Relaxed structures from a DFT study of a Si dangling bond (backed by three Si) near the interface of HfO2 on Si(001)

They can include metastable forms and reference structures, such as a clean host or a free molecule. Learned potentials proposed many of the starting structures, and made any amorphous part.

A reaction's end (H5Hf39O90Si104, charge +1), relaxed in r2SCAN:
238
Lattice="10.8885 0 0 0 10.8885 0 -0.3885 -0.5417 31.6355" pbc="T T T"
O 1.321 9.342 0.148
O 1.2 4.146 0.253
Si 7.633 8.364 0.369
Si 0.157 10.476 0.404
Si 5.349 10.692 0.414
Si 2.405 3.063 0.539
Si 10.873 5.179 0.65
Si 7.443 3.168 0.719
Si 5.826 4.963 0.72
Si 2.385 8.211 0.675
Si 1.236 1.305 1.675
Si 9.319 9.465 1.68
Si 6.532 1.323 1.82
Si 9.306 4.01 1.912
Si 3.973 4.096 1.921
Si 6.696 6.783 1.888
Si 3.923 9.487 1.869
Si 1.142 6.738 1.962
Si 8.01 -0.031 3.095
Si 10.726 2.593 3.138
Si 2.553 0.006 3.167
Si 5.283 8.114 3.218
Si 10.626 8.143 3.189
Si 5.22 2.644 3.268
Si 2.588 5.434 3.265
Si 8.055 5.458 3.282
Si 9.354 1.29 4.528
Si 1.193 4.006 4.521
Si 1.157 9.512 4.507
Si 6.667 9.506 4.516
Si 3.878 1.305 4.617
Si 6.631 4.05 4.559
Si 3.915 6.795 4.614
Si 9.385 6.793 4.643
Si 5.295 -0.052 5.908
Si 10.701 -0.047 5.911
Si 2.529 2.686 5.941
Si 8.008 2.678 5.893
Si 5.274 5.405 5.939
Si 10.761 5.39 5.917
Si 2.52 8.16 5.908
Si 7.99 8.158 5.931
Si 1.166 1.321 7.276
Si 6.645 1.321 7.276
Si 3.906 4.045 7.3
Si 9.371 4.041 7.254
Si 1.207 6.765 7.294
Si 6.638 6.785 7.276
Si 3.913 9.492 7.261
Si 9.356 9.493 7.302
Si 2.555 -0.031 8.606
Si 5.281 2.678 8.645
Si 10.716 2.693 8.634
Si 8.018 5.418 8.6
Si 5.259 8.126 8.628
Si 10.716 8.12 8.649
Si 7.995 -0.035 8.661
Si 2.562 5.412 8.673
Si 3.891 1.315 9.994
Si 9.368 1.343 10
Si 1.184 4.038 10.02
Si 6.664 4.073 9.963
Si 9.358 6.747 10.009
Si 3.942 6.768 10.024
Si 1.219 9.492 9.975
Si 6.605 9.482 10.004
Si -0.123 -0.015 11.322
Si 8.025 2.743 11.333
Si 7.948 8.08 11.344
Si 5.235 -0.04 11.363
Si 2.548 2.672 11.38
Si 5.31 5.388 11.364
Si 10.726 5.403 11.391
Si 2.573 8.144 11.351
Si 6.588 1.423 12.615
Si 9.356 9.49 12.566
Si 3.942 4.025 12.715
Si 1.251 6.764 12.708
Si 1.198 1.319 12.777
Si 9.372 4.053 12.782
Si 6.629 6.718 12.792
Si 3.894 9.481 12.772
Si 7.995 0.04 13.796
Si 10.696 8.144 13.932
Si 5.281 2.692 14.125
Si 2.647 5.402 14.086
Si 5.232 8.081 14.126
Si 2.561 -0.027 14.17
Si -0.121 2.718 14.156
Si 7.999 5.361 14.193
Si 6.702 9.58 15.142
Si 9.242 1.319 15.292
Si 9.483 6.755 15.385
Si 1.125 9.434 15.393
Si 1.322 4.069 15.513
Si 3.976 1.297 15.558
Si 6.605 4.014 15.606
Si 3.94 6.714 15.622
Si 8.162 8.347 16.413
Si 10.349 -0.273 16.542
Si 1.956 7.591 16.573
Si 5.563 -0.033 16.732
Si 0.329 5.836 16.7
Si 7.684 2.276 16.79
Si 2.934 2.956 16.891
Si 5.156 5.202 17.1
O 9.215 9.49 17.195
O 6.643 1.081 17.337
O 7.057 7.652 17.348
O 4.04 4.024 17.577
O 4.995 9.858 17.947
O 10.612 0.447 18.008
H 8.383 2.816 17.983
H 2.024 8.052 17.997
O 0.004 5.442 18.236
O 2.375 2.315 18.291
O 5.724 5.792 18.525
H 3.273 7.627 18.703
Hf 6.042 8.035 19.006
Hf 9.266 10.252 19.292
O 7.735 9.022 19.411
Hf 0.998 1.426 19.455
O 3.825 7.837 19.486
O 1.687 10.305 19.521
Hf 3.698 10.147 19.694
O 10.594 2.871 19.794
O 8.116 0.913 19.88
O 4.38 1.105 19.906
O 8.594 6.181 19.858
O 5.997 3.038 20.05
Hf 10.132 4.89 19.98
Hf 3.965 3.199 20.234
O 10.123 8.764 20.306
O 2.48 4.566 20.502
Hf 6.838 4.975 20.452
O 5.456 9.684 20.579
O 8.522 3.803 20.661
O 6.522 7.149 20.721
O 10.504 0.397 20.775
Hf 6.297 0.884 20.79
O 2.105 1.971 21.069
O 4.819 5.069 21.069
Hf 3.283 6.549 21.248
Hf 8.393 7.863 21.175
Hf 9.223 2.033 21.381
Hf 0.87 9.603 21.478
O 0.364 5.301 21.564
O 1.523 7.665 21.594
O 2.968 10.101 21.616
O 7.57 9.957 21.89
O 7.323 1.954 22.181
O 4.054 2.887 22.261
Hf 1.648 3.796 22.306
O 4.416 7.695 22.263
O 9.146 6.374 22.423
O 6.912 4.973 22.492
O 5.244 0.465 22.625
O -0.22 2.835 22.569
Hf 3.196 0.876 22.775
O 10.182 8.764 22.849
Hf 5.69 9.138 22.767
O 3.038 5.431 22.966
Hf 0.162 6.785 23.03
O 1.09 -0.221 23.249
O 7.419 7.992 23.224
Hf 5.05 4.522 23.257
O 9.22 0.781 23.399
O 2.034 2.273 23.699
Hf 8.613 9.768 23.726
Hf 7.848 6.03 24.028
Hf 0.203 1.48 24.111
Hf 6.812 1.5 24.106
O 0.865 5.047 24.078
O 6.067 3.274 24.394
O 1.654 7.728 24.359
O 6.666 10.369 24.445
O 3.307 -0.242 24.497
O 5.734 6.018 24.511
O 4.962 8.604 24.742
O 9.94 6.675 24.849
Hf 2.62 5.983 25
O 3.697 4.24 25.118
O 8.553 4.446 25.222
Hf 1.666 9.575 25.296
O 5.128 1.369 25.577
O 0.25 2.869 25.552
O 8.87 9.638 25.704
O 0.733 0.407 25.8
O 8.012 1.526 25.769
Hf 10.518 4.815 25.789
O 7.655 7.082 25.831
Hf 4.793 10.299 25.9
Hf 5.678 7.279 26.106
Hf 4.373 2.988 26.468
O 3.666 6.851 26.506
O 1.417 5.668 26.581
Hf 9.416 7.789 26.587
O 0.355 8.719 26.733
O 3.064 9.508 26.792
Hf 7.799 3.303 26.855
O 5.94 4.193 26.904
O 6.221 9.21 27.049
Hf 8.019 -0.124 27.326
Hf 0.48 1.842 27.38
O 2.501 2.711 27.37
O 9.779 3.402 27.363
O 9.89 6.011 27.519
O 4.499 0.351 27.937
O 9.823 0.515 27.875
O 7.096 1.707 28.017
O 6.13 6.743 28.107
Hf 2.36 6.694 28.162
O 8.905 8.921 28.219
O 1.439 0.238 28.553
O 7.833 4.333 28.745
O 3.685 5.294 28.692
Hf -0.064 9.74 28.712
O 4.74 2.959 28.772
Hf 3.131 9.956 28.828
Hf 5.867 4.903 28.892
Hf 10.091 4.646 29.035
O 1.64 8.492 29.012
O 0.526 2.996 29.104
O 6.931 -0.441 29.191
Hf 2.498 3.64 29.187
O 1.206 5.394 29.203
O 4.349 8.415 29.208
Hf 6.342 8.482 29.192
Hf 5.646 1.176 29.294
O 7.478 7.342 30.473
O 10.208 10.26 30.524
O 4.412 -0.062 30.622
O 2.784 2.416 30.74
O 5.361 4.866 30.8
H 7.252 2.293 30.867
O 9.768 5.127 30.923
H 2.65 6.996 31.151
O 6.072 8.997 31.548

A reaction's end (H5Hf39O90Si104, charge +1), relaxed in r2SCAN:
238
Lattice="10.8885 0 0 0 10.8885 0 -0.3885 -0.5417 31.6355" pbc="T T T"
O 1.325 9.339 0.148
O 1.202 4.137 0.254
Si 7.629 8.359 0.369
Si 0.16 10.474 0.403
Si 5.342 10.684 0.424
Si 2.416 3.062 0.528
Si 7.443 3.165 0.719
Si 5.825 4.959 0.72
Si -0.007 5.176 0.653
Si 2.385 8.207 0.679
Si 1.244 1.303 1.67
Si 9.32 9.461 1.677
Si 6.533 1.318 1.82
Si 9.308 4.007 1.909
Si 3.975 4.091 1.923
Si 6.697 6.777 1.89
Si 3.921 9.48 1.879
Si 1.145 6.733 1.968
Si 8.011 -0.036 3.095
Si 10.731 2.589 3.135
Si 2.551 0.003 3.171
Si 5.285 8.107 3.223
Si 10.625 8.138 3.19
Si 5.221 2.639 3.27
Si 2.591 5.428 3.269
Si 8.057 5.452 3.283
Si 9.357 1.286 4.527
Si 1.194 4 4.522
Si 1.156 9.507 4.511
Si 6.669 9.501 4.518
Si 3.88 1.3 4.62
Si 6.633 4.044 4.561
Si 3.917 6.788 4.619
Si 9.386 6.787 4.644
Si 5.297 -0.057 5.911
Si 10.701 -0.052 5.914
Si 2.53 2.68 5.944
Si 8.011 2.671 5.895
Si 5.276 5.398 5.943
Si 10.763 5.385 5.92
Si 2.522 8.154 5.911
Si 7.992 8.153 5.934
Si 1.167 1.316 7.278
Si 6.648 1.314 7.279
Si 3.907 4.038 7.305
Si 9.374 4.035 7.257
Si 1.209 6.758 7.298
Si 6.64 6.779 7.28
Si 3.916 9.486 7.264
Si 9.356 9.488 7.306
Si 2.557 -0.037 8.608
Si 5.283 2.671 8.648
Si 10.718 2.688 8.638
Si 8.02 5.413 8.603
Si 5.261 8.12 8.633
Si 7.996 -0.041 8.667
Si 2.564 5.405 8.678
Si 10.717 8.114 8.652
Si 3.893 1.307 9.998
Si 9.371 1.337 10.005
Si 1.186 4.03 10.027
Si 6.666 4.068 9.965
Si 9.361 6.741 10.013
Si 3.943 6.762 10.029
Si 1.221 9.488 9.976
Si 6.607 9.476 10.012
Si -0.119 -0.021 11.327
Si 8.026 2.737 11.335
Si 5.232 -0.05 11.373
Si 2.551 2.661 11.385
Si 5.313 5.382 11.368
Si 10.728 5.397 11.397
Si 2.571 8.14 11.354
Si 7.953 8.074 11.352
Si 6.59 1.415 12.616
Si 9.366 9.482 12.575
Si 3.945 4.017 12.716
Si 1.252 6.76 12.713
Si 1.205 1.308 12.787
Si 9.372 4.045 12.786
Si 6.631 6.713 12.796
Si 3.887 9.471 12.783
Si 8.001 0.034 13.796
Si 10.7 8.134 13.948
Si 5.281 2.682 14.126
Si 2.653 5.401 14.083
Si 5.227 8.069 14.13
Si 2.553 -0.043 14.194
Si -0.112 2.715 14.157
Si 8.002 5.355 14.198
Si 6.697 9.577 15.133
Si 9.248 1.317 15.29
Si 9.483 6.748 15.396
Si 1.123 9.408 15.432
Si 1.323 4.08 15.509
Si 3.981 1.288 15.565
Si 6.603 4.007 15.604
Si 3.936 6.703 15.628
Si 8.126 8.321 16.41
Si 10.311 10.591 16.546
Si 1.986 7.581 16.638
Si 5.587 -0.029 16.734
Si 0.335 5.843 16.715
Si 7.697 2.283 16.784
Si 2.924 2.952 16.876
Si 5.15 5.181 17.104
O 9.165 9.48 17.203
O 6.67 1.082 17.337
O 7.001 7.598 17.298
O 4.04 3.996 17.599
O 10.593 0.389 18.032
H 8.396 2.827 17.976
O 5.044 9.864 17.951
H 2.183 7.963 18.059
O -0.021 5.434 18.24
O 2.322 2.322 18.263
O 5.735 5.743 18.538
H 1.325 9.727 18.517
Hf 5.99 7.933 18.987
O 1.682 10.168 19.3
Hf 9.171 10.24 19.303
O 7.687 8.971 19.386
Hf 0.943 1.484 19.45
O 3.934 7.903 19.563
O 10.541 2.874 19.729
Hf 3.793 10.013 19.694
O 8.546 6.159 19.837
O 8.081 0.925 19.914
O 4.336 1.099 19.878
Hf 10.092 4.9 19.981
O 5.972 3.032 20.068
Hf 3.918 3.211 20.182
O 10.091 8.769 20.3
O 2.474 4.599 20.476
Hf 6.829 4.964 20.476
O 8.512 3.788 20.702
O 5.5 9.776 20.656
O 10.536 0.384 20.753
Hf 6.231 0.98 20.787
O 6.497 7.138 20.76
O 2.073 2.017 21.022
O 4.807 5.093 21.058
Hf 3.335 6.655 21.141
Hf 8.353 7.868 21.191
Hf 9.205 2.017 21.414
O 0.346 5.288 21.55
Hf 0.77 9.56 21.54
O 2.792 10.207 21.476
O 1.504 7.663 21.569
O 7.677 9.878 21.868
O 7.313 1.959 22.225
O 4.011 2.912 22.222
Hf 1.678 3.84 22.292
O 4.366 7.777 22.322
O 9.133 6.364 22.41
O -0.205 2.836 22.541
O 6.891 4.939 22.516
O 5.213 0.496 22.627
Hf 3.172 0.879 22.739
Hf 5.722 9.14 22.781
O 3.035 5.484 22.933
O 10.197 8.743 22.872
Hf 0.159 6.756 23.017
Hf 4.994 4.556 23.232
O 1.061 -0.238 23.288
O 7.422 7.974 23.256
O 9.256 0.778 23.376
O 2.041 2.272 23.674
Hf 8.626 9.782 23.736
Hf 7.842 6.013 24.035
Hf 0.212 1.507 24.109
Hf 6.765 1.515 24.14
O 0.872 5.051 24.068
O 1.63 7.751 24.336
O 5.91 3.253 24.426
O 6.696 10.378 24.384
O 3.315 -0.263 24.457
O 5.732 6.016 24.512
O 9.936 6.665 24.842
O 4.998 8.615 24.764
Hf 2.62 6.032 24.973
O 3.652 4.278 25.09
O 8.552 4.427 25.229
Hf 1.646 9.594 25.277
O 0.265 2.888 25.548
O 5.134 1.326 25.624
O 8.854 9.635 25.718
O 0.743 0.432 25.803
O 7.998 1.537 25.765
Hf 10.53 4.828 25.791
O 7.665 7.058 25.845
Hf 4.753 10.276 25.929
Hf 5.695 7.273 26.111
Hf 4.412 3.029 26.393
O 3.675 6.875 26.491
O 1.423 5.707 26.565
Hf 9.419 7.789 26.591
O 0.344 8.737 26.718
O 3.033 9.529 26.794
Hf 7.829 3.303 26.893
O 5.972 4.207 26.898
O 6.225 9.213 27.056
Hf 8.018 -0.13 27.343
O 2.537 2.714 27.338
Hf 0.505 1.849 27.378
O 9.809 3.412 27.374
O 9.903 6.015 27.524
O 9.829 0.525 27.867
O 4.502 0.318 27.97
O 7.108 1.7 28.032
O 6.14 6.744 28.114
Hf 2.39 6.711 28.153
O 8.911 8.923 28.224
O 1.442 0.248 28.562
O 3.716 5.297 28.663
Hf -0.065 9.748 28.707
O 4.761 2.958 28.76
O 7.847 4.328 28.761
Hf 5.882 4.902 28.897
Hf 3.119 9.96 28.855
Hf 10.144 4.655 29.042
O 1.628 8.494 29.005
O 0.569 3.001 29.1
O 6.932 -0.448 29.206
Hf 2.548 3.635 29.158
O 1.243 5.396 29.192
O 4.321 8.387 29.188
Hf 6.321 8.481 29.2
Hf 5.647 1.174 29.3
O 7.467 7.339 30.471
O 10.213 10.261 30.524
O 4.399 -0.081 30.628
O 2.805 2.425 30.732
O 5.352 4.863 30.8
H 7.251 2.29 30.867
O 9.791 5.136 30.923
H 2.651 6.993 31.155
O 6.058 8.985 31.55

A reaction's end (H5Hf39O90Si104, charge +1), relaxed in r2SCAN:
238
Lattice="10.8885 0 0 0 10.8885 0 -0.3885 -0.5417 31.6355" pbc="T T T"
O 1.336 9.344 0.155
O 1.204 4.141 0.254
Si 7.635 8.367 0.368
Si 0.165 10.473 0.401
Si 5.351 10.691 0.424
Si 2.419 3.066 0.524
Si -0.007 5.178 0.645
Si 7.449 3.167 0.722
Si 5.833 4.963 0.714
Si 2.393 8.209 0.684
Si 1.247 1.307 1.669
Si 9.326 9.464 1.682
Si 6.538 1.323 1.827
Si 9.312 4.012 1.911
Si 3.981 4.094 1.92
Si 6.703 6.782 1.888
Si 3.93 9.484 1.882
Si 1.146 6.734 1.967
Si 8.017 -0.032 3.1
Si 10.736 2.593 3.137
Si 2.557 0.007 3.173
Si 5.292 8.11 3.225
Si 10.631 8.14 3.196
Si 5.225 2.644 3.274
Si 2.595 5.43 3.268
Si 8.062 5.457 3.286
Si 9.363 1.29 4.532
Si 1.2 4.003 4.528
Si 1.163 9.511 4.516
Si 6.675 9.503 4.524
Si 3.885 1.303 4.625
Si 6.638 4.049 4.566
Si 3.922 6.791 4.621
Si 9.391 6.789 4.653
Si 5.302 -0.054 5.919
Si 10.707 -0.049 5.92
Si 8.016 2.675 5.901
Si 5.281 5.402 5.949
Si 10.77 5.386 5.93
Si 2.529 8.157 5.917
Si 7.997 8.156 5.944
Si 2.535 2.683 5.952
Si 1.172 1.318 7.288
Si 6.654 1.317 7.288
Si 3.913 4.043 7.313
Si 9.379 4.034 7.269
Si 1.217 6.762 7.308
Si 6.643 6.782 7.289
Si 3.921 9.488 7.275
Si 9.363 9.492 7.315
Si 2.561 -0.034 8.619
Si 8.026 5.415 8.613
Si 5.266 8.122 8.648
Si 8.003 -0.038 8.679
Si 5.29 2.676 8.657
Si 10.723 2.684 8.654
Si 2.573 5.409 8.691
Si 10.725 8.119 8.662
Si 3.898 1.312 10.005
Si 9.376 1.332 10.028
Si 1.191 4.034 10.037
Si 6.672 4.071 9.978
Si 9.368 6.744 10.022
Si 1.226 9.492 9.992
Si 6.615 9.477 10.024
Si 3.951 6.764 10.05
Si -0.115 -0.03 11.358
Si 5.238 -0.045 11.377
Si 2.557 2.668 11.394
Si 8.03 2.742 11.351
Si 5.33 5.387 11.392
Si 10.733 5.402 11.408
Si 2.573 8.142 11.372
Si 7.964 8.075 11.366
Si 6.592 1.417 12.626
Si 9.371 9.464 12.614
Si 3.951 4.021 12.73
Si 1.249 6.762 12.735
Si 1.212 1.319 12.801
Si 9.379 4.055 12.801
Si 6.658 6.717 12.824
Si 3.897 9.477 12.789
Si 8.002 0.038 13.806
Si 10.703 8.112 14.01
Si 5.285 2.685 14.137
Si 2.664 5.414 14.096
Si 5.245 8.081 14.136
Si 2.561 -0.037 14.194
Si -0.117 2.721 14.174
Si 8.027 5.353 14.243
Si 6.705 9.585 15.151
Si 9.246 1.318 15.3
Si 1.132 9.43 15.443
Si 1.339 4.08 15.522
Si 9.49 6.731 15.512
Si 3.984 1.288 15.569
Si 6.604 4.007 15.62
Si 3.957 6.718 15.63
Si 8.12 8.343 16.455
Si 10.33 -0.279 16.563
Si 0.457 5.886 16.744
Si 2.052 7.657 16.662
Si 5.576 -0.026 16.753
Si 7.695 2.283 16.799
Si 2.934 2.945 16.888
Si 5.154 5.199 17.105
O 9.182 9.495 17.209
O 6.66 1.09 17.347
O 6.957 7.657 17.32
O 4.038 4.013 17.583
O 10.564 0.457 18.022
H 8.399 2.832 17.986
O 5.009 9.886 17.964
H 2.209 8.052 18.08
O 2.328 2.355 18.289
O 0.354 5.426 18.43
O 5.719 5.766 18.537
H 1.231 5.157 18.801
Hf 5.966 8.013 19.025
Hf 9.202 10.264 19.301
O 7.709 8.993 19.386
Hf 0.95 1.444 19.457
O 1.667 10.345 19.526
O 3.906 7.917 19.578
O 8.556 6.117 19.701
Hf 3.668 10.032 19.692
O 10.528 2.907 19.778
O 8.065 0.933 19.899
O 4.313 1.094 19.904
O 5.957 3.038 20.029
Hf 3.913 3.2 20.161
Hf 9.999 4.874 20.188
O 10.113 8.77 20.268
O 2.452 4.612 20.362
Hf 6.787 4.974 20.434
O 5.488 9.764 20.622
O 6.539 7.133 20.733
O 10.469 0.402 20.773
Hf 6.217 0.935 20.767
O 8.456 3.79 20.8
O 4.788 5.088 21.033
O 2.057 2.002 21.053
Hf 3.335 6.66 21.137
Hf 8.386 7.899 21.16
Hf 9.188 1.981 21.436
Hf 0.854 9.606 21.456
O 0.42 5.296 21.586
O 1.519 7.676 21.557
O 2.943 10.084 21.618
O 7.668 9.877 21.852
O 7.285 1.927 22.211
O 3.978 2.938 22.205
Hf 1.699 3.811 22.291
O 9.161 6.31 22.286
O 4.437 7.69 22.329
O -0.214 2.851 22.548
O 6.866 4.966 22.492
O 5.214 0.493 22.636
Hf 3.179 0.869 22.746
Hf 5.717 9.137 22.747
O 10.182 8.737 22.818
O 3.02 5.465 22.913
Hf 0.179 6.794 23.004
O 1.073 -0.213 23.238
Hf 4.991 4.565 23.219
O 7.451 7.962 23.223
O 9.247 0.785 23.37
O 2.044 2.278 23.692
Hf 8.637 9.773 23.715
Hf 7.84 6.018 23.995
Hf 0.213 1.509 24.096
Hf 6.76 1.498 24.127
O 0.869 5.061 24.076
O 1.631 7.758 24.328
O 5.887 3.235 24.393
O 6.707 10.36 24.364
O 3.295 -0.23 24.497
O 5.744 6.006 24.511
O 4.987 8.62 24.749
O 9.91 6.673 24.792
Hf 2.61 6.022 24.963
O 3.651 4.282 25.085
O 8.542 4.429 25.205
Hf 1.648 9.595 25.279
O 0.257 2.886 25.544
O 5.156 1.317 25.636
O 8.867 9.64 25.698
O 0.719 0.42 25.787
O 7.997 1.533 25.758
Hf 10.518 4.827 25.766
O 7.661 7.063 25.817
Hf 4.748 10.272 25.929
Hf 5.691 7.274 26.095
Hf 4.406 3.021 26.38
O 3.671 6.868 26.481
O 1.411 5.71 26.555
Hf 9.408 7.79 26.57
O 0.345 8.724 26.717
O 3.03 9.512 26.8
Hf 7.822 3.303 26.875
O 5.963 4.201 26.883
O 6.231 9.214 27.044
Hf 8.014 -0.124 27.323
O 2.53 2.71 27.328
Hf 0.495 1.847 27.368
O 9.798 3.41 27.362
O 9.892 6.013 27.498
O 9.823 0.52 27.863
O 4.493 0.314 27.967
O 7.105 1.705 28.024
Hf 2.375 6.707 28.136
O 6.138 6.744 28.1
O 8.902 8.916 28.206
O 1.436 0.241 28.55
O 4.753 2.958 28.746
O 7.839 4.334 28.745
O 3.704 5.3 28.661
Hf -0.069 9.741 28.696
Hf 5.872 4.901 28.881
Hf 3.118 9.954 28.858
Hf 10.131 4.656 29.024
O 1.629 8.488 29.006
O 0.559 2.999 29.088
Hf 2.538 3.634 29.145
O 6.932 -0.443 29.193
O 1.23 5.394 29.177
O 4.341 8.404 29.197
Hf 6.338 8.482 29.186
Hf 5.643 1.175 29.289
O 7.477 7.349 30.471
O 10.215 10.246 30.519
O 4.405 -0.067 30.634
O 2.801 2.43 30.725
O 5.363 4.86 30.791
H 7.261 2.287 30.873
O 9.79 5.129 30.912
H 2.658 6.993 31.162
O 6.071 8.997 31.554

A reaction's end (H5Hf39O90Si104, charge +1), relaxed in r2SCAN:
238
Lattice="10.8885 0 0 0 10.8885 0 -0.3885 -0.5417 31.6355" pbc="T T T"
O 1.332 9.346 0.157
O 1.198 4.145 0.269
Si 7.641 8.376 0.375
Si 0.164 10.477 0.4
Si 5.36 10.705 0.423
Si 2.413 3.07 0.533
Si 10.875 5.184 0.648
Si 7.45 3.174 0.725
Si 5.832 4.968 0.718
Si 2.395 8.214 0.679
Si 1.243 1.31 1.671
Si 9.329 9.471 1.687
Si 6.54 1.332 1.832
Si 9.308 4.018 1.916
Si 3.979 4.101 1.923
Si 6.701 6.789 1.888
Si 3.931 9.493 1.872
Si 1.146 6.742 1.963
Si 8.017 -0.024 3.101
Si 10.732 2.597 3.136
Si 2.557 0.01 3.167
Si 5.287 8.118 3.219
Si 10.632 8.146 3.194
Si 5.223 2.652 3.274
Si 2.591 5.439 3.267
Si 8.057 5.464 3.286
Si 9.361 1.297 4.532
Si 1.195 4.01 4.522
Si 1.163 9.517 4.511
Si 6.671 9.51 4.518
Si 3.881 1.309 4.618
Si 6.634 4.057 4.564
Si 3.918 6.802 4.617
Si 9.388 6.797 4.646
Si 5.297 -0.047 5.91
Si 10.705 -0.043 5.914
Si 2.53 2.689 5.943
Si 8.011 2.683 5.897
Si 5.275 5.41 5.942
Si 10.763 5.392 5.92
Si 2.526 8.167 5.915
Si 7.992 8.162 5.934
Si 1.167 1.326 7.279
Si 6.648 1.323 7.278
Si 3.907 4.048 7.301
Si 9.372 4.045 7.261
Si 1.211 6.766 7.295
Si 6.637 6.791 7.279
Si 3.917 9.502 7.271
Si 9.358 9.496 7.303
Si 2.556 -0.019 8.616
Si 5.282 2.682 8.645
Si 10.716 2.694 8.639
Si 8.014 5.423 8.605
Si 5.262 8.132 8.635
Si 10.719 8.121 8.647
Si 7.998 -0.033 8.664
Si 2.563 5.412 8.676
Si 3.897 1.328 10.006
Si 9.37 1.341 10.005
Si 1.186 4.036 10.024
Si 6.662 4.072 9.967
Si 9.363 6.748 10.008
Si 3.941 6.771 10.025
Si 1.219 9.492 9.972
Si 6.612 9.484 10.012
Si -0.12 -0.02 11.324
Si 8.019 2.738 11.334
Si 7.963 8.083 11.349
Si 5.237 -0.038 11.369
Si 2.549 2.686 11.401
Si 5.31 5.398 11.369
Si 10.719 5.394 11.391
Si 2.569 8.145 11.351
Si 6.574 1.435 12.623
Si 9.352 9.505 12.583
Si 3.943 4.056 12.738
Si 1.221 6.78 12.7
Si 1.204 1.306 12.777
Si 9.366 4.042 12.783
Si 6.646 6.716 12.786
Si 3.89 9.479 12.77
Si 7.982 0.049 13.807
Si 10.675 8.135 13.954
Si -0.13 2.69 14.143
Si 5.271 2.699 14.137
Si 2.596 5.439 14.118
Si 5.256 8.095 14.105
Si 2.57 -0.033 14.179
Si 7.997 5.348 14.196
Si 6.707 9.58 15.155
Si 9.261 1.287 15.302
Si 9.461 6.742 15.408
Si 1.146 9.421 15.422
Si 1.312 4.017 15.503
Si 3.987 1.284 15.561
Si 6.625 3.988 15.612
Si 4.052 6.699 15.626
Si 1.972 7.432 16.317
Si 8.111 8.313 16.451
Si 10.324 10.563 16.58
Si 0.289 5.746 16.691
Si 5.569 -0.034 16.752
Si 7.714 2.261 16.799
Si 2.921 2.92 16.886
Si 5.179 5.141 17.122
O 9.187 9.446 17.206
O 6.658 1.084 17.328
O 6.955 7.628 17.321
O 4.025 3.997 17.547
O 10.579 0.401 18.026
H 8.406 2.816 17.987
O 4.996 9.883 17.953
O 0.009 5.442 18.241
O 2.328 2.291 18.262
O 5.727 5.732 18.537
H 1.088 7.526 18.602
H 1.311 8.246 18.585
Hf 5.952 7.995 19.038
Hf 9.209 10.23 19.327
O 7.7 8.978 19.389
Hf 0.988 1.398 19.475
O 3.861 7.891 19.52
O 1.666 10.28 19.521
Hf 3.673 10.012 19.713
O 10.564 2.84 19.765
O 8.572 6.14 19.839
O 8.08 0.908 19.884
O 4.337 1.066 19.92
O 5.978 3.015 20.037
Hf 10.106 4.853 19.991
Hf 3.945 3.171 20.241
O 10.092 8.747 20.324
O 2.476 4.558 20.482
Hf 6.829 4.946 20.463
O 5.482 9.711 20.613
O 8.509 3.776 20.688
O 6.503 7.117 20.733
O 10.484 0.377 20.786
Hf 6.245 0.886 20.783
O 2.086 1.972 21.067
O 4.81 5.06 21.06
Hf 3.326 6.621 21.132
Hf 8.363 7.849 21.175
Hf 9.203 2.002 21.403
O 0.344 5.286 21.548
Hf 0.85 9.585 21.496
O 1.515 7.652 21.575
O 2.939 10.078 21.63
O 7.625 9.906 21.871
O 7.301 1.936 22.194
O 4.044 2.883 22.256
Hf 1.661 3.822 22.299
O 4.412 7.685 22.305
O 9.137 6.364 22.413
O 6.899 4.948 22.504
O 5.23 0.461 22.639
O -0.222 2.834 22.555
Hf 3.184 0.865 22.765
Hf 5.692 9.123 22.766
O 3.031 5.452 22.931
O 10.199 8.756 22.871
Hf 0.16 6.779 23.01
Hf 5.013 4.545 23.238
O 7.414 7.975 23.234
O 1.084 -0.218 23.258
O 9.231 0.778 23.39
O 2.036 2.275 23.689
Hf 8.62 9.769 23.721
Hf 7.841 6.019 24.026
Hf 0.207 1.495 24.101
Hf 6.778 1.5 24.113
O 0.864 5.053 24.063
O 1.638 7.746 24.344
O 5.974 3.259 24.414
O 6.681 10.365 24.423
O 3.3 -0.244 24.503
O 5.732 6.011 24.513
O 9.934 6.668 24.84
O 4.967 8.604 24.752
Hf 2.617 6.011 24.959
O 3.667 4.261 25.091
O 8.549 4.432 25.218
Hf 1.655 9.585 25.285
O 0.256 2.877 25.548
O 5.131 1.341 25.601
O 8.87 9.632 25.706
O 0.725 0.412 25.798
O 8.002 1.529 25.763
Hf 10.52 4.818 25.778
O 7.656 7.064 25.838
Hf 4.778 10.283 25.912
Hf 5.68 7.27 26.104
Hf 4.392 3.012 26.408
O 3.666 6.85 26.491
O 1.414 5.682 26.553
Hf 9.413 7.785 26.58
O 0.353 8.718 26.738
O 3.052 9.5 26.797
Hf 7.807 3.302 26.86
O 5.949 4.204 26.897
O 6.23 9.209 27.05
Hf 8.018 -0.124 27.319
O 2.518 2.709 27.344
Hf 0.489 1.84 27.371
O 9.784 3.398 27.364
O 9.894 6.006 27.515
O 4.498 0.331 27.949
O 9.825 0.512 27.871
O 7.099 1.708 28.017
Hf 2.349 6.689 28.131
O 6.13 6.744 28.111
O 8.901 8.914 28.218
O 1.439 0.235 28.556
O 7.833 4.332 28.749
O 3.688 5.302 28.679
Hf -0.065 9.736 28.7
O 4.743 2.962 28.762
Hf 3.128 9.945 28.83
Hf 5.866 4.902 28.886
Hf 10.104 4.641 29.028
O 1.643 8.48 29.011
O 0.543 2.991 29.098
O 6.938 -0.435 29.193
Hf 2.52 3.634 29.158
O 1.212 5.385 29.186
O 4.375 8.438 29.233
Hf 6.362 8.487 29.183
Hf 5.642 1.177 29.283
O 7.489 7.353 30.484
O 10.211 10.25 30.523
O 4.423 -0.039 30.643
O 2.792 2.432 30.737
O 5.36 4.867 30.8
H 7.271 2.294 30.88
O 9.776 5.127 30.92
H 2.658 6.995 31.159
O 6.088 9.014 31.571
